Relaxed structures from a DFT study of the aqueous equilibrium [Ga(H2PO4)(H2O)5]²⁺ ⇌ [Ga(H2PO4)(OH)(H2O)4]⁺ + H⁺; ligand, in any protonation state: phosphate

They can include metastable forms and fragments. Learned potentials proposed many of the starting structures.

A dissolved species (1 Ga, 12 H, 9 O and 1 P atoms, charge +2, singlet), relaxed in B3LYP-D4 in a continuum of water:
23
pbc="F F F"
Ga -0.407 0.427 -0.465
O 1.316 -0.284 -0.012
P 1.622 -1.599 0.71
O 1.212 -1.262 2.221
O 3.18 -1.855 0.687
O 0.918 -2.797 0.177
O -1.152 -1.401 -0.83
O 0.344 2.28 -0.258
O -2.219 1.199 -0.876
O 0.035 0.528 -2.421
O -1.04 0.334 1.468
H 1.208 -2.02 2.833
H 3.735 -1.147 1.061
H -2.028 -1.587 -0.449
H -0.531 -2.118 -0.517
H -0.287 2.992 -0.05
H 1.079 2.359 0.377
H -2.272 1.812 -1.631
H -2.726 1.602 -0.148
H -0.586 0.09 -3.029
H 0.224 1.408 -2.792
H -0.411 -0.15 2.046
H -1.213 1.19 1.898

A dissolved species (1 Ga, 12 H, 9 O and 1 P atoms, charge +2, singlet), relaxed in B3LYP-D4 in a continuum of water:
23
pbc="F F F"
Ga -0.415 0.402 -0.478
O 1.321 -0.24 0.022
P 1.657 -1.533 0.769
O 1.23 -1.18 2.272
O 3.221 -1.749 0.759
O 0.989 -2.759 0.255
O -1.106 -1.453 -0.798
O 0.279 2.281 -0.307
O -2.24 1.11 -0.952
O 0.062 0.463 -2.429
O -1.08 0.347 1.447
H 1.248 -1.926 2.897
H 3.757 -1.02 1.121
H -1.979 -1.65 -0.418
H -0.466 -2.142 -0.458
H -0.374 2.982 -0.13
H 0.999 2.395 0.339
H -2.782 1.503 -0.245
H -2.29 1.715 -1.715
H -0.544 0.008 -3.04
H 0.25 1.338 -2.813
H -0.448 -0.099 2.051
H -1.289 1.208 1.851

A dissolved species (1 Ga, 12 H, 9 O and 1 P atoms, charge +2, singlet), relaxed in B3LYP-D4 in a continuum of water:
23
pbc="F F F"
Ga -0.119 -0.642 0.146
O -0.495 1.03 -0.697
P 0.42 2.161 -1.18
O 1.851 1.765 -1.326
O -0.107 2.705 -2.567
O 0.201 3.421 -0.234
O -0.693 -1.683 -1.481
O 0.502 0.277 1.847
O -2.025 -0.676 0.784
O 0.203 -2.403 1.089
O 1.751 -0.702 -0.529
H 1.323 -0.053 2.254
H -2.217 -1.14 1.618
H 2.005 0.217 -0.862
H -1.518 -2.195 -1.402
H -0.264 -3.18 0.733
H -1.039 2.988 -2.589
H -0.153 0.352 2.564
H -0.027 -2.281 -1.865
H 2.429 -0.993 0.105
H -2.472 0.188 0.827
H 0.374 3.258 0.71
H 0.071 -2.413 2.054

A dissolved species with 12 outer waters (1 Ga, 36 H, 21 O and 1 P atoms, charge +2, singlet), relaxed in B3LYP-D4 in a continuum of water:
59
pbc="F F F"
Ga 0.493 -0.601 0.12
O 0.546 0.883 -1.125
P 1.668 1.772 -1.655
O 3.049 1.306 -1.301
O 1.521 1.949 -3.197
O 1.393 3.262 -1.114
O -0.235 -1.731 -1.392
O 1.15 0.526 1.635
O -1.344 -0.074 0.696
O 0.457 -2.221 1.322
O 2.363 -1.122 -0.369
H 2.079 0.455 1.996
H -1.948 -0.803 1
H 2.842 -0.32 -0.705
H -0.863 -1.214 -1.984
H -0.076 -2.963 0.94
H 0.551 1.969 -3.566
H 0.537 0.685 2.396
H -0.73 -2.524 -1.075
H 2.922 -1.524 0.364
H -1.863 0.519 0.082
H 1.491 3.355 -0.149
H 0.056 -2.055 2.222
O 3.645 0.468 2.552
H 4.079 1.137 1.951
H 3.777 0.783 3.459
O -2.741 1.46 -0.951
H -3.649 1.667 -0.682
H -2.321 2.318 -1.211
O -0.876 2.014 -4.03
H -1.229 2.669 -3.388
H -1.253 1.149 -3.734
O -3.697 -1.757 -4.333
H -4.465 -1.245 -4.633
H -4.078 -2.503 -3.842
O 3.894 -2.054 1.565
H 3.428 -2.693 2.126
H 3.896 -1.209 2.077
O -0.52 0.914 3.736
H -1.322 1.416 3.517
H -0.142 1.358 4.512
O -1.421 3.679 -1.846
H -1.793 4.574 -1.814
H -0.506 3.753 -1.512
O -1.879 -0.295 -2.888
H -2.355 0.255 -2.223
H -2.567 -0.806 -3.379
O -2.795 -2.109 1.707
H -2.278 -2.107 2.546
H -3.725 -1.994 1.955
O -0.842 -1.802 3.608
H -0.754 -0.84 3.814
H -0.618 -2.282 4.42
O 4.558 2.227 0.754
H 4.033 1.933 -0.032
H 5.486 2.145 0.487
O -1.379 -3.729 0.034
H -1.557 -4.677 -0.06
H -2.094 -3.346 0.593

A dissolved species (1 Ga, 9 H, 8 O and 1 P atoms, charge +1, singlet), relaxed in B3LYP-D4 in a continuum of water:
19
pbc="F F F"
Ga -0.063 -0.205 -0.309
O 0.312 1.672 0.143
P -0.167 1.518 1.631
O -0.601 0.016 1.58
O -1.155 2.517 2.113
O 1.139 1.522 2.573
O -1.912 0.21 -1.064
O 1.852 -0.812 0.059
O 0.503 -0.211 -2.231
O -0.48 -2.169 -0.332
H 1.464 -0.216 -2.385
H -2.569 0.485 -0.399
H 2.444 -0.108 0.377
H -0.488 -2.601 -1.205
H 1.295 2.37 3.021
H 0.129 0.489 -2.796
H -2.33 -0.504 -1.578
H -1.309 -2.423 0.111
H 1.937 -1.548 0.69

A dissolved species (1 Ga, 11 H, 9 O and 1 P atoms, charge +1, singlet), relaxed in B3LYP-D4 in a continuum of water:
22
pbc="F F F"
Ga -0.495 0.002 0.687
O 1.4 0.577 -0.109
P 2.078 0.228 -1.588
O 1.867 -1.246 -1.714
O 3.407 0.867 -1.668
O 1.016 0.913 -2.594
O -2.302 -0.768 1.241
O -0.144 -1.751 -0.193
O 0.502 -0.806 2.272
O -0.68 1.586 1.612
O -1.356 0.602 -1.086
H 1.658 1.443 0.257
H 1.184 1.857 -2.768
H -2.354 -1.727 1.399
H -2.693 -0.337 2.021
H -0.897 -2.089 -0.709
H 0.646 -1.701 -0.832
H 0.313 -0.391 3.132
H 0.417 -1.766 2.399
H -0.951 2.311 1.032
H -1.918 1.391 -1.001
H -0.697 0.805 -1.789

A dissolved species (1 Ga, 9 H, 8 O and 1 P atoms, charge +1, singlet), relaxed in B3LYP-D4 in a continuum of water:
19
pbc="F F F"
Ga 0.688 0.126 0.993
O 0.511 -1.136 -0.38
P -0.513 -1.413 -1.483
O -1.913 -1.313 -0.703
O -0.362 -2.675 -2.234
O -0.437 -0.116 -2.408
O 1.536 -0.066 2.583
O -0.229 1.834 0.591
O 2.322 0.864 -0.017
O -1.072 -0.536 1.796
H -1.712 -0.805 1.101
H 2.218 0.947 -0.981
H 0.111 2.361 -0.155
H 2.471 0.181 2.533
H -0.886 -0.202 -3.267
H -1.537 0.056 2.411
H -2.696 -1.629 -1.186
H 2.698 1.706 0.295
H -1.2 1.813 0.513

A dissolved species (1 Ga, 11 H, 9 O and 1 P atoms, charge +1, singlet), relaxed in B3LYP-D4 in a continuum of water:
22
pbc="F F F"
Ga -0.464 0.558 -0.538
O 1.536 0.109 -0.018
P 2.19 -0.266 1.467
O 3.652 -0.408 1.315
O 1.547 0.719 2.386
O 1.474 -1.683 1.769
O -0.929 -1.152 0.489
O -0.21 -0.768 -2.082
O -2.486 0.691 -0.783
O -0.044 2.056 -1.528
O -0.586 1.593 1.179
H 2.049 -0.222 -0.779
H 1.935 -2.453 1.391
H -0.18 -1.533 1.007
H -1.669 -1.058 1.113
H -0.681 -1.615 -1.996
H -0.415 -0.425 -2.97
H -2.749 1.358 -1.442
H -2.961 -0.127 -1.014
H 0.214 1.845 -2.437
H -1.403 1.438 1.682
H 0.182 1.346 1.787

A dissolved species (1 Ga, 11 H, 9 O and 1 P atoms, charge +1, singlet), relaxed in B3LYP-D4 in a continuum of water:
22
pbc="F F F"
Ga 0.071 -0.503 -0.856
O 0.03 0.217 0.944
P -0.821 1.264 1.656
O 0.075 2.558 1.904
O -2.069 1.681 0.962
O -1.207 0.694 3.09
O 0.94 1.294 -1.442
O 1.947 -1.211 -0.302
O -0.857 -2.172 -0.051
O -1.784 0.256 -1.243
O 0.148 -1.235 -2.557
H 0.964 2.389 2.265
H -0.468 0.346 3.62
H 1.474 1.745 -0.765
H 1.499 1.226 -2.235
H 2.165 -2.101 -0.628
H 2.086 -1.232 0.661
H -0.668 -2.34 0.888
H -0.671 -3.001 -0.524
H -2.069 0.876 -0.512
H -1.832 0.754 -2.076
H 1.044 -1.504 -2.801

A dissolved species (1 Ga, 9 H, 8 O and 1 P atoms, charge +1, singlet), relaxed in B3LYP-D4 in a continuum of water:
19
pbc="F F F"
Ga -0.237 -0.021 0.105
O 0.055 0.57 -1.761
P 1.104 1.659 -1.352
O 2.543 1.219 -1.918
O 0.874 3.047 -1.825
O 1.09 1.422 0.201
O 1.208 -1.462 0.004
O -0.338 -0.418 2.072
O -1.805 1.245 0.382
O -1.594 -1.402 -0.401
H -1.173 -0.218 2.532
H 2.016 -1.279 0.515
H -2.622 0.865 0.751
H -1.69 -2.169 0.192
H 2.801 0.31 -1.686
H -1.512 -1.753 -1.306
H -1.612 2.049 0.895
H 0.938 -2.37 0.226
H -0.047 -1.296 2.374

A dissolved species (1 Ga, 11 H, 9 O and 1 P atoms, charge +1, singlet), relaxed in B3LYP-D4 in a continuum of water:
22
pbc="F F F"
Ga -0.271 -0.533 -0.795
O 0.209 0.752 0.575
P 1.167 0.736 1.763
O 1.961 2.114 1.774
O 2.153 -0.378 1.802
O 0.307 0.691 3.103
O 1.375 -1.662 -0.37
O -1.347 -1.532 0.681
O -1.9 0.723 -1.105
O 0.915 0.6 -2.061
O -0.76 -1.719 -2.132
H 0.666 0.551 -3
H -1.675 -1.591 -2.419
H 1.808 -1.347 0.475
H -2.086 -2.07 0.349
H 0.975 1.546 -1.84
H -0.444 1.31 3.139
H -1.788 1.608 -0.719
H 1.173 -2.605 -0.254
H 1.417 2.917 1.679
H -1.708 -0.973 1.39
H -2.147 0.861 -2.036

A dissolved species (1 Ga, 11 H, 9 O and 1 P atoms, charge +1, singlet), relaxed in B3LYP-D4 in a continuum of water:
22
pbc="F F F"
Ga 0.443 0.106 0.396
O -1.236 -0.859 0.419
P -2.491 -0.525 -0.402
O -1.981 -0.852 -1.905
O -3.731 -1.258 -0.064
O -2.707 1.038 -0.351
O 0.347 0.348 2.417
O 1.376 -1.679 0.8
O 2.343 0.893 0.45
O -0.311 1.812 0.074
O 0.731 -0.404 -1.583
H 2.426 1.779 0.055
H 0.018 -0.417 2.921
H -0.141 -0.574 -2.009
H 1.761 -2.123 0.024
H 0.092 2.258 -0.686
H 1.175 0.276 -2.116
H -2.618 -0.656 -2.613
H 1.171 0.629 2.853
H 2.076 -1.654 1.475
H -1.798 1.51 -0.225
H 3.057 0.352 0.07

A dissolved species with 12 outer waters (1 Ga, 35 H, 21 O and 1 P atoms, charge +1, singlet), relaxed in B3LYP-D4 in a continuum of water:
58
pbc="F F F"
Ga -0.902 -0.668 -0.559
O -1.232 0.001 1.216
P -1.545 1.262 2.015
O -0.279 2.215 1.97
O -2.748 2.048 1.611
O -1.703 0.777 3.521
O -0.361 1.183 -1.194
O 1.089 -0.903 -0.024
O -1.344 -2.496 0.289
O -2.889 -0.499 -0.956
O -0.677 -1.45 -2.289
H 0.593 1.712 2.07
H -0.971 0.138 3.78
H -1.064 1.889 -1.139
H 0.022 1.215 -2.111
H 1.719 -0.847 -0.794
H 1.255 -1.716 0.504
H -0.659 -2.754 0.96
H -1.376 -3.213 -0.396
H -3.39 -0.251 -0.163
H -3.158 0.16 -1.68
H 0.261 -1.486 -2.529
O 3.928 2.341 1.455
H 4.793 1.921 1.329
H 3.51 2.352 0.557
O 0.389 -0.846 3.904
H 1.062 -0.263 3.485
H 0.701 -1.027 4.824
O -2.342 2.96 -0.923
H -2.579 2.719 0.011
H -2.097 3.897 -0.906
O -1.571 -0.026 -4.332
H -1.31 -0.653 -3.591
H -1.802 -0.577 -5.094
O 1.151 -1.43 6.473
H 2.036 -1.821 6.534
H 1.189 -0.652 7.051
O -3.484 1.236 -2.805
H -2.816 0.933 -3.465
H -3.09 2.001 -2.337
O 0.755 1.145 -3.654
H -0.024 0.796 -4.152
H 1.007 1.981 -4.075
O 2.553 -0.306 -2.168
H 3.216 -0.835 -2.636
H 1.969 0.093 -2.855
O -1.484 -3.978 -1.973
H -0.757 -4.593 -2.153
H -1.153 -3.084 -2.265
O 1.863 0.733 2.181
H 1.725 0.205 1.367
H 2.689 1.258 2.027
O 0.732 -2.771 1.958
H 0.613 -2.177 2.741
H 1.108 -3.599 2.291
O 2.539 2.231 -0.898
H 2.747 1.372 -1.319
H 1.592 2.148 -0.688
